Relaxed point defects in La2TiO5 (Pnma)

Each is one defect in a periodic cell, named by the atoms that it adds and removes. Nearby atoms may have rearranged, and its site needn't be the most stable one. Unless it was free, the lattice is the bulk crystal's, which may come from another functional.

O in place of one La atom (La23O61Ti12, charge -2, atomic moments summing to 0.9 μB), loosely relaxed in r2SCAN:
96
Lattice="-11.0384 0 0 0 0 -11.4307 0 -11.7866 0" pbc="T T T"
O -8.379 -10.805 -11.004
O -8.43 -6.883 -10.972
O -8.432 -2.938 -10.972
La -6.937 -8.818 -10.667
La -6.974 -4.909 -10.673
La -6.936 -1.005 -10.666
O -5.536 -6.86 -10.262
O -5.534 -2.962 -10.262
O -5.528 -10.804 -10.249
O -2.606 -10.805 -10.021
Ti -2.089 -8.856 -10.004
O -2.583 -6.874 -10.029
Ti -2.084 -4.915 -10.006
O -2.583 -2.947 -10.029
Ti -2.089 -0.975 -10.005
O -0.325 -8.846 -9.748
O -0.325 -0.981 -9.748
O -0.348 -4.913 -9.627
La -9.853 -10.806 -9.163
La -9.96 -6.883 -8.983
La -9.96 -2.943 -8.984
O -8.638 -4.913 -8.852
O -8.635 -8.861 -8.762
O -8.635 -0.964 -8.76
O -2.994 -8.834 -8.315
O -2.99 -4.911 -8.322
O -2.994 -0.988 -8.316
La -4.4 -10.805 -8.183
La -4.378 -6.862 -8.206
La -4.377 -2.959 -8.205
O -5.85 -8.759 -7.813
O -5.921 -4.911 -7.776
O -5.851 -1.062 -7.82
O -0.772 -10.8 -7.667
O -7.686 -10.804 -7.263
Ti -7.54 -8.91 -7.171
O -8.185 -6.826 -7.195
Ti -7.641 -4.911 -7.215
O -8.186 -3.003 -7.195
Ti -7.539 -0.905 -7.172
O -0.148 -6.869 -6.932
O -0.145 -2.952 -6.932
O -10.809 -10.801 -6.73
La -1.482 -4.908 -6.337
La -1.588 -8.738 -6.233
La -1.589 -1.086 -6.236
O -3.03 -10.805 -6.003
O -3.058 -6.855 -6.037
O -3.059 -2.965 -6.036
O -7.741 -8.698 -5.369
O -7.735 -1.131 -5.371
O -7.933 -4.913 -5.338
La -9.466 -6.915 -5.091
La -9.465 -2.908 -5.092
O -0.117 -8.454 -4.458
O -10.872 -4.909 -4.536
O -0.11 -1.354 -4.465
Ti -3.412 -10.804 -4.162
O -3.028 -8.82 -4.224
Ti -3.403 -6.862 -4.155
O -2.861 -4.911 -4.235
Ti -3.403 -2.96 -4.155
O -3.023 -1.002 -4.224
O -5.098 -10.805 -3.57
O -5.097 -6.824 -3.592
O -5.097 -2.997 -3.59
La -6.653 -8.851 -3.226
La -6.657 -4.911 -3.181
La -6.655 -0.971 -3.225
O -8.034 -6.87 -3.054
O -8.034 -2.951 -3.055
O -7.856 -10.803 -2.923
O -2.332 -10.803 -2.627
O -2.379 -6.873 -2.579
O -2.376 -2.948 -2.58
La -0.968 -8.829 -2.368
La -1.003 -4.911 -2.441
La -0.966 -0.989 -2.372
O -10.665 -10.803 -1.665
O -10.675 -2.983 -1.653
O -10.676 -6.836 -1.647
Ti -8.89 -10.801 -1.41
Ti -8.917 -6.876 -1.362
Ti -8.917 -2.94 -1.363
O -8.479 -8.816 -1.348
O -8.4 -4.91 -1.339
O -8.479 -1.005 -1.35
O -5.454 -8.825 -1.115
O -5.44 -4.912 -1.129
O -5.453 -0.997 -1.114
La -4.036 -10.804 -0.727
La -4.02 -6.871 -0.719
La -4.021 -2.951 -0.72
O -2.556 -8.848 -0.396
O -2.515 -4.911 -0.407
O -2.555 -0.974 -0.397

O in place of one La atom (La23O61Ti12, charge -4, atomic moments summing to 0.9 μB), loosely relaxed in r2SCAN:
96
Lattice="-11.0384 0 0 0 0 -11.4307 0 -11.7866 0" pbc="T T T"
O -8.416 -10.809 -11.001
O -8.433 -6.918 -10.972
O -8.433 -2.912 -10.974
La -6.96 -4.915 -10.719
La -6.974 -8.829 -10.63
La -6.972 -1.002 -10.634
O -5.487 -10.809 -10.282
O -5.539 -6.843 -10.323
O -5.538 -2.989 -10.324
O -1.889 -10.809 -10.084
Ti -2.058 -8.876 -10.064
O -2.608 -6.844 -10.082
Ti -2.043 -4.917 -10.054
O -2.605 -2.992 -10.082
Ti -2.057 -0.952 -10.066
O -0.296 -8.629 -9.805
O -0.295 -1.199 -9.81
O -0.308 -4.916 -9.648
La -10.37 -10.807 -9.269
La -9.907 -6.885 -8.956
La -9.912 -2.944 -8.958
O -8.566 -4.91 -8.888
O -8.741 -9.068 -8.584
O -8.742 -0.761 -8.591
O -3.051 -8.952 -8.465
O -3.05 -0.881 -8.466
O -2.931 -4.918 -8.355
La -4.303 -6.879 -8.275
La -4.3 -2.957 -8.277
La -4.691 -10.812 -8.042
O -5.926 -8.631 -8.014
O -5.925 -1.206 -8.014
O -5.853 -4.917 -7.809
Ti -7.571 -4.919 -7.253
O -0.374 -10.81 -7.219
Ti -7.523 -8.958 -7.182
O -8.137 -6.808 -7.235
O -8.131 -3.002 -7.237
Ti -7.529 -0.906 -7.186
O -7.08 -10.814 -7.108
O -0.118 -6.865 -6.978
O -0.119 -2.965 -6.979
La -1.468 -4.916 -6.371
La -1.476 -8.92 -6.274
La -1.478 -0.911 -6.274
O -3.309 -10.808 -6.11
O -3.039 -6.903 -6.112
O -3.04 -2.93 -6.112
O -7.785 -8.717 -5.384
O -7.879 -4.91 -5.37
O -7.788 -1.111 -5.382
La -9.45 -6.882 -5.125
La -9.453 -2.948 -5.126
O -10.833 -4.916 -4.569
O -0.141 -8.231 -4.488
O -0.143 -1.6 -4.487
O -1.272 -10.809 -4.283
O -3.104 -8.82 -4.265
O -2.832 -4.917 -4.31
O -3.106 -1.011 -4.264
Ti -3.374 -10.808 -4.246
Ti -3.404 -6.894 -4.242
Ti -3.404 -2.937 -4.242
O -5.117 -6.823 -3.696
O -5.116 -3.01 -3.694
O -5.049 -10.807 -3.455
La -6.668 -8.861 -3.252
La -6.667 -0.969 -3.253
La -6.65 -4.916 -3.208
O -8.034 -6.872 -3.06
O -8.033 -2.959 -3.06
O -7.858 -10.808 -2.917
O -2.403 -6.891 -2.633
O -2.402 -2.941 -2.633
O -2.469 -10.808 -2.495
La -0.998 -8.889 -2.52
La -1.023 -4.917 -2.513
La -0.998 -0.941 -2.52
O -10.686 -6.854 -1.676
O -10.686 -2.978 -1.679
O -10.687 -10.808 -1.618
Ti -8.91 -10.809 -1.39
O -8.498 -8.822 -1.362
Ti -8.937 -6.899 -1.377
Ti -8.936 -2.932 -1.378
O -8.498 -1.01 -1.363
O -8.41 -4.917 -1.332
O -5.422 -4.916 -1.185
O -5.534 -8.804 -1.117
O -5.534 -1.026 -1.12
La -4.17 -10.808 -0.873
La -4.009 -6.872 -0.748
La -4.009 -2.958 -0.748
O -2.477 -4.917 -0.47
O -2.659 -8.885 -0.398
O -2.658 -0.947 -0.399

O in place of one Ti atom (La24O61Ti11, charge -2), loosely relaxed in r2SCAN:
96
Lattice="-11.0384 0 0 0 0 -11.4307 0 -11.7866 0" pbc="T T T"
O -8.643 -6.772 -10.973
O -8.643 -3.046 -10.974
La -7.097 -8.91 -10.758
La -7.101 -0.912 -10.762
O -8.417 -10.804 -10.703
La -7.019 -4.908 -10.696
O -5.531 -10.806 -10.281
O -5.617 -6.864 -10.263
O -5.617 -2.955 -10.262
O -2.575 -10.806 -10.032
Ti -2.117 -8.846 -9.987
O -2.636 -6.875 -10.022
Ti -2.141 -4.911 -9.977
O -2.638 -2.949 -10.022
Ti -2.117 -0.977 -9.988
O -0.413 -8.824 -9.469
O -0.431 -4.91 -9.47
O -0.413 -0.998 -9.47
La -9.917 -10.804 -9.006
La -9.971 -6.862 -8.948
La -9.97 -2.96 -8.948
O -8.637 -8.792 -8.734
O -8.615 -4.911 -8.745
O -8.635 -1.03 -8.735
O -3.116 -8.847 -8.366
O -3.125 -4.911 -8.352
O -3.117 -0.978 -8.367
La -4.484 -10.804 -8.202
La -4.484 -6.887 -8.203
La -4.489 -2.937 -8.203
O -5.922 -8.851 -7.6
O -5.91 -4.913 -7.633
O -5.921 -0.971 -7.596
O -8.141 -10.805 -7.13
Ti -7.653 -8.848 -7.131
O -8.113 -6.876 -7.074
Ti -7.636 -4.912 -7.139
O -8.113 -2.947 -7.074
Ti -7.653 -0.975 -7.131
O -0.158 -10.805 -6.856
O -0.14 -6.849 -6.89
O -0.138 -2.972 -6.891
La -1.527 -8.833 -6.437
La -1.533 -4.91 -6.417
La -1.528 -0.99 -6.437
O -3.07 -10.805 -6.1
O -3.06 -6.882 -6.12
O -3.062 -2.941 -6.119
O -8.063 -8.884 -5.284
O -8.041 -4.911 -5.32
O -8.064 -0.939 -5.283
La -9.644 -10.805 -5.035
La -9.55 -6.865 -5.012
La -9.55 -2.959 -5.013
O -11.004 -8.77 -4.616
O -10.988 -4.911 -4.559
O -11.005 -1.056 -4.618
Ti -3.418 -10.804 -4.25
O -2.908 -8.84 -4.301
Ti -3.409 -6.89 -4.266
O -2.953 -4.912 -4.309
Ti -3.41 -2.93 -4.266
O -2.908 -0.984 -4.3
O -5.124 -6.915 -3.768
O -5.126 -2.904 -3.769
O -5.142 -10.805 -3.731
La -6.555 -4.909 -3.274
La -6.651 -8.803 -3.171
O -7.969 -6.78 -3.204
O -7.97 -3.041 -3.202
La -6.656 -1.018 -3.169
O -8.206 -10.801 -2.971
O -2.366 -10.806 -2.659
O -10.54 -10.811 -2.556
O -2.423 -6.871 -2.642
O -2.426 -2.954 -2.641
La -1.039 -8.805 -2.513
La -1.065 -4.913 -2.475
La -1.041 -1.023 -2.513
O -10.594 -6.87 -1.993
O -10.598 -2.956 -1.992
O -9.225 -10.79 -1.913
O -8.089 -8.482 -1.383
Ti -8.851 -6.81 -1.447
O -8.222 -4.911 -1.402
Ti -8.854 -3.009 -1.447
O -8.106 -1.331 -1.386
O -5.328 -8.859 -1.183
O -5.368 -4.914 -1.164
O -5.331 -0.964 -1.182
La -4 -10.804 -0.716
La -4.022 -6.892 -0.694
La -4.026 -2.936 -0.692
O -2.421 -8.835 -0.412
O -2.471 -4.912 -0.4
O -2.425 -0.991 -0.412

O in place of one Ti atom (La24O61Ti11, charge -4), loosely relaxed in r2SCAN:
96
Lattice="-11.0384 0 0 0 0 -11.4307 0 -11.7866 0" pbc="T T T"
O -8.592 -6.792 -10.978
O -8.593 -3.03 -10.978
La -7.096 -8.91 -10.796
La -7.097 -0.914 -10.796
O -8.359 -10.805 -10.681
La -6.998 -4.911 -10.714
O -5.507 -10.804 -10.251
O -5.587 -6.86 -10.253
O -5.588 -2.962 -10.251
O -2.545 -10.804 -10.002
Ti -2.112 -8.848 -9.97
O -2.618 -6.864 -10.007
Ti -2.126 -4.911 -9.981
O -2.618 -2.957 -10.007
Ti -2.112 -0.975 -9.97
O -0.402 -8.807 -9.459
O -0.403 -4.911 -9.52
O -0.402 -1.015 -9.459
La -9.922 -10.805 -9.044
La -9.943 -6.857 -8.961
La -9.942 -2.966 -8.961
O -8.593 -4.911 -8.788
O -8.632 -8.801 -8.747
O -8.632 -1.022 -8.746
O -3.1 -8.843 -8.353
O -3.1 -0.98 -8.353
O -3.093 -4.911 -8.34
La -4.465 -10.806 -8.172
La -4.45 -6.885 -8.192
La -4.451 -2.937 -8.192
O -5.89 -8.831 -7.579
O -5.885 -4.912 -7.647
O -5.89 -0.993 -7.576
Ti -7.639 -8.861 -7.151
Ti -7.618 -4.912 -7.163
Ti -7.639 -0.962 -7.15
O -8.042 -10.805 -7.134
O -8.106 -6.85 -7.127
O -8.107 -2.973 -7.127
O -0.079 -10.804 -6.861
O -0.104 -6.836 -6.908
O -0.105 -2.986 -6.909
La -1.451 -8.855 -6.42
La -1.515 -4.912 -6.402
La -1.451 -0.967 -6.42
O -2.982 -10.804 -6.142
O -3.013 -6.878 -6.123
O -3.012 -2.945 -6.123
O -8.076 -8.809 -5.342
O -7.978 -4.911 -5.333
O -8.077 -1.014 -5.342
La -9.526 -6.857 -5.028
La -9.527 -2.965 -5.029
La -9.529 -10.804 -4.842
O -10.955 -8.733 -4.598
O -10.954 -4.911 -4.555
O -10.955 -1.089 -4.599
Ti -3.366 -10.804 -4.268
O -2.862 -8.841 -4.33
Ti -3.363 -6.917 -4.257
O -2.873 -4.911 -4.304
Ti -3.363 -2.905 -4.258
O -2.863 -0.981 -4.331
O -5.064 -10.804 -3.79
O -5.079 -6.895 -3.786
O -5.08 -2.926 -3.787
O -7.786 -10.804 -3.352
La -6.547 -4.911 -3.268
La -6.664 -8.883 -3.206
O -7.966 -6.785 -3.191
O -7.967 -3.037 -3.191
La -6.664 -0.938 -3.207
O -10.601 -10.805 -2.598
O -2.463 -10.805 -2.632
O -2.415 -6.887 -2.617
O -2.418 -2.935 -2.616
La -1.068 -4.91 -2.483
La -0.972 -8.887 -2.415
La -0.972 -0.936 -2.416
O -10.604 -6.844 -1.944
O -10.604 -2.978 -1.944
Ti -8.851 -6.836 -1.456
Ti -8.851 -2.986 -1.456
O -8.205 -8.555 -1.403
O -8.215 -4.911 -1.394
O -8.206 -1.267 -1.403
O -0.036 -10.805 -1.204
O -5.35 -8.859 -1.162
O -5.36 -4.912 -1.171
O -5.35 -0.961 -1.163
La -3.991 -10.803 -0.707
La -4.019 -6.897 -0.7
La -4.022 -2.925 -0.698
O -2.486 -8.818 -0.37
O -2.473 -4.91 -0.397
O -2.487 -1.003 -0.37

O in place of one Ti atom (La24O61Ti11, charge -1, atomic moments summing to 0.9 μB), loosely relaxed in r2SCAN:
96
Lattice="-11.0384 0 0 0 0 -11.4307 0 -11.7866 0" pbc="T T T"
O -8.637 -6.797 -10.997
O -8.635 -3.025 -10.998
La -7.105 -8.908 -10.776
La -7.108 -0.915 -10.779
O -8.432 -10.804 -10.737
La -7.025 -4.913 -10.709
O -5.538 -10.806 -10.292
O -5.62 -6.865 -10.258
O -5.621 -2.959 -10.258
O -2.585 -10.805 -10.037
Ti -2.122 -8.844 -9.984
O -2.639 -6.877 -10.017
Ti -2.146 -4.911 -9.964
O -2.64 -2.946 -10.017
Ti -2.122 -0.98 -9.984
O -0.414 -8.823 -9.478
O -0.415 -1.001 -9.477
O -0.439 -4.911 -9.435
La -9.917 -10.805 -9.025
La -9.973 -6.865 -8.946
La -9.969 -2.957 -8.945
O -8.626 -8.79 -8.745
O -8.613 -4.912 -8.747
O -8.624 -1.033 -8.745
O -3.114 -8.848 -8.36
O -3.114 -0.976 -8.36
O -3.13 -4.911 -8.345
La -4.484 -10.806 -8.208
La -4.487 -6.882 -8.197
La -4.489 -2.94 -8.198
O -5.917 -8.852 -7.589
O -5.915 -4.912 -7.607
O -5.916 -0.972 -7.586
O -8.151 -10.805 -7.139
Ti -7.648 -8.842 -7.137
O -8.117 -6.884 -7.067
Ti -7.644 -4.913 -7.132
O -8.116 -2.941 -7.067
Ti -7.648 -0.984 -7.137
O -0.163 -10.804 -6.88
O -0.124 -6.872 -6.871
O -0.126 -2.952 -6.87
La -1.539 -8.834 -6.441
La -1.519 -4.914 -6.432
La -1.539 -0.987 -6.442
O -3.073 -10.804 -6.086
O -3.048 -6.883 -6.117
O -3.046 -2.94 -6.117
O -8.056 -8.895 -5.279
O -8.069 -4.912 -5.316
O -8.056 -0.929 -5.278
La -9.63 -10.807 -5.128
La -9.547 -6.871 -4.993
La -9.546 -2.953 -4.992
O -11.003 -8.827 -4.586
O -10.994 -4.911 -4.56
O -11.004 -1 -4.588
O -2.923 -8.833 -4.292
Ti -3.411 -6.869 -4.276
O -2.951 -4.91 -4.318
Ti -3.412 -2.951 -4.276
O -2.921 -0.989 -4.292
Ti -3.414 -10.805 -4.246
O -5.13 -6.897 -3.795
O -5.129 -2.923 -3.792
O -5.133 -10.805 -3.704
La -6.561 -4.911 -3.272
La -6.595 -8.767 -3.197
O -7.956 -6.786 -3.192
O -7.956 -3.036 -3.19
La -6.6 -1.054 -3.194
O -8.205 -10.803 -2.943
O -2.329 -10.805 -2.665
O -2.43 -6.861 -2.642
O -2.429 -2.961 -2.642
La -1.102 -8.768 -2.512
La -1.061 -4.912 -2.47
La -1.101 -1.054 -2.512
O -10.372 -10.806 -2.386
O -10.603 -6.872 -2.011
O -10.606 -2.952 -2.012
O -9.111 -10.775 -1.905
Ti -8.867 -6.823 -1.46
Ti -8.87 -2.995 -1.461
O -8.147 -8.536 -1.424
O -8.256 -4.911 -1.407
O -8.159 -1.282 -1.426
O -5.34 -8.844 -1.192
O -5.376 -4.911 -1.163
O -5.344 -0.978 -1.19
La -4.006 -10.806 -0.712
La -4.029 -6.873 -0.677
La -4.03 -2.948 -0.677
O -2.439 -8.832 -0.414
O -2.465 -4.911 -0.392
O -2.439 -0.992 -0.414

O in place of one Ti atom (La24O61Ti11, charge -3, atomic moments summing to 0.9 μB), loosely relaxed in r2SCAN:
96
Lattice="-11.0384 0 0 0 0 -11.4307 0 -11.7866 0" pbc="T T T"
O -8.6 -6.792 -10.982
O -8.602 -3.03 -10.982
La -7.107 -8.911 -10.802
La -7.11 -0.912 -10.801
O -8.399 -10.804 -10.724
La -7.008 -4.91 -10.711
O -5.513 -10.807 -10.285
O -5.596 -6.863 -10.259
O -5.596 -2.958 -10.259
O -2.557 -10.805 -10.033
Ti -2.111 -8.848 -9.987
O -2.622 -6.871 -10.016
Ti -2.129 -4.911 -9.983
O -2.623 -2.951 -10.017
Ti -2.111 -0.975 -9.987
O -0.401 -8.813 -9.485
O -0.412 -4.911 -9.497
O -0.402 -1.009 -9.485
La -9.925 -10.804 -9.046
La -9.948 -6.862 -8.965
La -9.948 -2.96 -8.965
O -8.631 -8.804 -8.757
O -8.606 -4.911 -8.785
O -8.632 -1.018 -8.757
O -3.084 -8.85 -8.357
O -3.084 -0.972 -8.357
O -3.096 -4.911 -8.344
La -4.461 -10.804 -8.203
La -4.456 -6.891 -8.203
La -4.457 -2.931 -8.203
O -5.892 -4.911 -7.652
O -5.893 -8.84 -7.603
O -5.893 -0.983 -7.603
Ti -7.636 -8.845 -7.166
Ti -7.623 -4.912 -7.169
Ti -7.636 -0.978 -7.166
O -8.071 -10.804 -7.129
O -8.109 -6.853 -7.131
O -8.108 -2.969 -7.131
O -0.098 -10.804 -6.872
O -0.108 -6.854 -6.894
O -0.108 -2.967 -6.895
La -1.462 -8.857 -6.416
La -1.512 -4.91 -6.407
La -1.462 -0.965 -6.416
O -3.007 -10.805 -6.105
O -3.019 -6.886 -6.123
O -3.02 -2.936 -6.123
O -8.068 -8.805 -5.351
O -8.069 -1.018 -5.351
O -8.006 -4.911 -5.338
La -9.524 -6.858 -5.027
La -9.524 -2.963 -5.028
La -9.484 -10.804 -4.946
O -10.95 -8.79 -4.555
O -10.962 -4.911 -4.557
O -10.949 -1.032 -4.555
O -2.843 -8.835 -4.298
Ti -3.382 -6.9 -4.269
O -2.9 -4.911 -4.31
Ti -3.381 -2.922 -4.268
O -2.842 -0.988 -4.297
Ti -3.322 -10.805 -4.229
O -5.093 -6.904 -3.795
O -5.093 -2.917 -3.794
O -5.001 -10.806 -3.657
O -7.838 -10.804 -3.344
La -6.554 -4.911 -3.27
La -6.678 -8.882 -3.195
O -7.969 -6.787 -3.19
O -7.97 -3.034 -3.19
La -6.679 -0.941 -3.195
O -2.299 -10.805 -2.636
O -2.42 -6.873 -2.622
O -2.42 -2.95 -2.622
La -1.008 -8.782 -2.452
La -1.066 -4.912 -2.479
La -1.006 -1.041 -2.452
O -10.447 -10.804 -2.346
O -10.611 -6.837 -1.954
O -10.612 -2.987 -1.954
Ti -8.855 -6.834 -1.456
Ti -8.855 -2.989 -1.456
O -8.22 -8.557 -1.406
O -8.22 -4.911 -1.397
O -8.222 -1.264 -1.406
O -5.359 -8.857 -1.162
O -5.365 -4.913 -1.173
O -5.358 -0.965 -1.161
O -10.961 -10.804 -1.086
La -3.997 -10.804 -0.742
La -4.034 -6.894 -0.693
La -4.035 -2.932 -0.694
O -2.466 -8.819 -0.402
O -2.475 -4.911 -0.399
O -2.469 -1.003 -0.403

O in place of one Ti atom (La24O61Ti11, charge +1, atomic moments summing to 0.8 μB), loosely relaxed in r2SCAN:
96
Lattice="-11.0384 0 0 0 0 -11.4307 0 -11.7866 0" pbc="T T T"
O -8.887 -10.704 -11.256
O -8.615 -6.863 -11.018
O -8.569 -3.031 -11.014
La -6.969 -8.776 -10.831
La -7.011 -1.033 -10.81
La -6.993 -4.899 -10.69
O -5.711 -10.773 -10.327
O -5.63 -6.922 -10.294
O -5.63 -2.926 -10.275
O -2.677 -10.808 -10.027
Ti -2.148 -8.852 -9.97
O -2.646 -6.882 -10.001
Ti -2.133 -4.916 -9.952
O -2.636 -2.947 -10.003
Ti -2.14 -0.992 -9.967
O -0.439 -8.852 -9.449
O -0.435 -4.925 -9.393
O -0.437 -0.986 -9.427
La -9.986 -6.912 -8.959
La -9.972 -2.946 -8.982
La -10.063 -10.81 -8.901
O -8.586 -8.9 -8.898
O -8.608 -0.948 -8.871
O -8.649 -4.935 -8.8
O -3.112 -8.851 -8.333
O -3.13 -4.91 -8.34
O -3.118 -0.978 -8.34
La -4.479 -10.809 -8.213
La -4.456 -6.883 -8.18
La -4.468 -2.939 -8.169
O -5.964 -4.927 -7.762
O -5.923 -8.855 -7.674
O -5.935 -0.972 -7.668
O -8.201 -10.812 -7.153
Ti -7.649 -8.86 -7.226
O -8.164 -6.926 -7.177
Ti -7.664 -4.931 -7.199
O -8.138 -2.947 -7.163
Ti -7.656 -0.996 -7.206
O -0.138 -10.798 -6.879
O -0.101 -6.915 -6.864
O -0.091 -2.929 -6.874
La -1.47 -4.904 -6.453
La -1.533 -8.843 -6.398
La -1.509 -0.993 -6.415
O -3.044 -10.808 -6.095
O -3.011 -6.866 -6.123
O -3.02 -2.944 -6.118
O -7.961 -8.865 -5.355
O -8.005 -4.961 -5.352
O -8.001 -0.974 -5.35
La -9.529 -10.813 -5.073
La -9.541 -6.914 -5.048
La -9.52 -2.956 -5.018
O -10.926 -4.932 -4.58
O -10.936 -8.878 -4.496
O -10.924 -0.947 -4.52
O -2.919 -8.824 -4.285
Ti -3.368 -6.855 -4.281
O -2.873 -4.9 -4.314
Ti -3.373 -2.963 -4.271
O -2.863 -0.993 -4.293
Ti -3.343 -10.844 -4.243
O -5.097 -6.845 -3.827
O -5.089 -2.97 -3.774
O -5.046 -10.859 -3.687
La -6.422 -8.842 -3.346
La -6.53 -4.908 -3.267
O -7.893 -10.785 -3.225
O -7.942 -3.037 -3.179
La -6.589 -1.046 -3.213
O -7.941 -6.91 -3.108
O -2.291 -10.8 -2.646
O -2.406 -6.857 -2.636
O -2.403 -2.935 -2.63
La -1.08 -8.768 -2.452
La -1.044 -4.884 -2.485
La -1.045 -1.037 -2.459
O -10.59 -2.935 -1.995
O -10.65 -6.797 -1.91
O -8.176 -8.458 -1.617
Ti -8.856 -2.947 -1.477
Ti -8.927 -6.69 -1.416
O -8.289 -4.909 -1.425
O -8.183 -1.222 -1.415
O -5.35 -8.838 -1.212
O -5.388 -4.91 -1.156
O -5.34 -0.997 -1.164
O -10.772 -10.785 -1.077
O -9.429 -10.678 -1.077
La -3.996 -10.818 -0.739
La -3.978 -6.858 -0.699
La -3.986 -2.95 -0.7
O -2.48 -8.832 -0.397
O -2.452 -4.91 -0.381
O -2.457 -0.99 -0.395

La in place of one O atom (La25O59Ti12, charge +1), relaxed in r2SCAN:
96
Lattice="-11.0384 0 0 0 0 -11.4307 0 -11.7866 0" pbc="T T T"
O -8.523 -6.85 -11.012
O -8.764 -2.839 -10.984
La -6.979 -0.972 -10.757
La -6.952 -8.787 -10.743
La -7.011 -4.889 -10.733
O -5.643 -10.777 -10.254
O -5.586 -6.827 -10.273
O -5.651 -2.938 -10.27
O -2.656 -10.818 -10.001
O -2.568 -6.856 -10.005
O -2.674 -2.912 -9.98
Ti -2.109 -8.8 -9.945
Ti -2.104 -4.885 -9.936
Ti -2.187 -0.942 -9.899
O -0.405 -8.833 -9.401
O -0.401 -4.869 -9.378
O -0.433 -1.003 -9.37
La -9.943 -6.869 -8.955
La -9.935 -10.743 -8.811
O -8.554 -8.838 -8.829
O -8.54 -4.931 -8.772
La -9.866 -2.993 -8.781
O -8.591 -0.939 -8.763
O -3.096 -8.828 -8.347
O -3.094 -4.902 -8.337
O -3.156 -0.968 -8.289
La -4.485 -10.779 -8.155
La -4.427 -6.858 -8.163
La -4.48 -2.947 -8.155
O -5.896 -8.798 -7.628
O -5.877 -4.93 -7.56
O -5.908 -0.966 -7.643
Ti -7.615 -8.797 -7.153
O -8.113 -10.767 -7.101
O -8.122 -6.88 -7.115
Ti -7.604 -4.943 -7.118
O -8.087 -2.952 -7.085
Ti -7.618 -0.971 -7.142
O -0.08 -10.782 -6.864
O -0.041 -6.881 -6.855
O -0.073 -2.946 -6.799
La -1.494 -0.978 -6.476
La -1.478 -8.817 -6.416
La -1.465 -4.917 -6.43
O -2.983 -10.759 -6.163
O -2.983 -2.97 -6.162
O -2.974 -6.868 -6.124
O -7.992 -8.805 -5.308
O -8.022 -4.936 -5.288
O -8.008 -0.965 -5.303
La -9.475 -10.787 -5.033
La -9.529 -6.879 -4.968
La -9.511 -2.933 -4.975
O -10.936 -0.934 -4.63
O -10.935 -8.874 -4.487
O -10.938 -4.909 -4.525
O -2.978 -0.968 -4.414
Ti -3.432 -10.733 -4.345
O -2.91 -8.819 -4.332
Ti -3.365 -6.87 -4.275
O -2.904 -4.916 -4.33
Ti -3.435 -3.003 -4.344
O -5.163 -10.765 -3.944
O -5.164 -2.969 -3.94
O -5.089 -6.864 -3.803
La -6.527 -8.817 -3.277
La -6.532 -4.921 -3.27
La -6.537 -0.966 -3.256
O -7.869 -10.778 -3.146
O -7.912 -6.886 -3.054
O -7.872 -2.927 -3.145
La -1.288 -0.958 -2.784
O -2.518 -10.766 -2.671
O -2.508 -2.95 -2.686
O -2.393 -6.875 -2.637
La -1.052 -4.885 -2.473
La -1.043 -8.852 -2.421
O -10.629 -2.841 -1.998
O -10.616 -6.863 -1.936
O -10.699 -10.935 -1.59
Ti -8.841 -10.718 -1.536
Ti -8.815 -3.04 -1.524
Ti -8.894 -6.882 -1.435
O -8.347 -4.917 -1.397
O -8.401 -0.917 -1.363
O -8.421 -8.833 -1.349
O -5.358 -8.818 -1.168
O -5.358 -4.885 -1.173
O -5.294 -0.975 -1.162
La -3.994 -10.775 -0.671
La -3.969 -6.845 -0.691
La -3.973 -2.942 -0.667
O -2.461 -8.837 -0.369
O -2.43 -4.878 -0.37
O -2.173 -1.031 -0.379
La -10.581 -1.185 -0.233
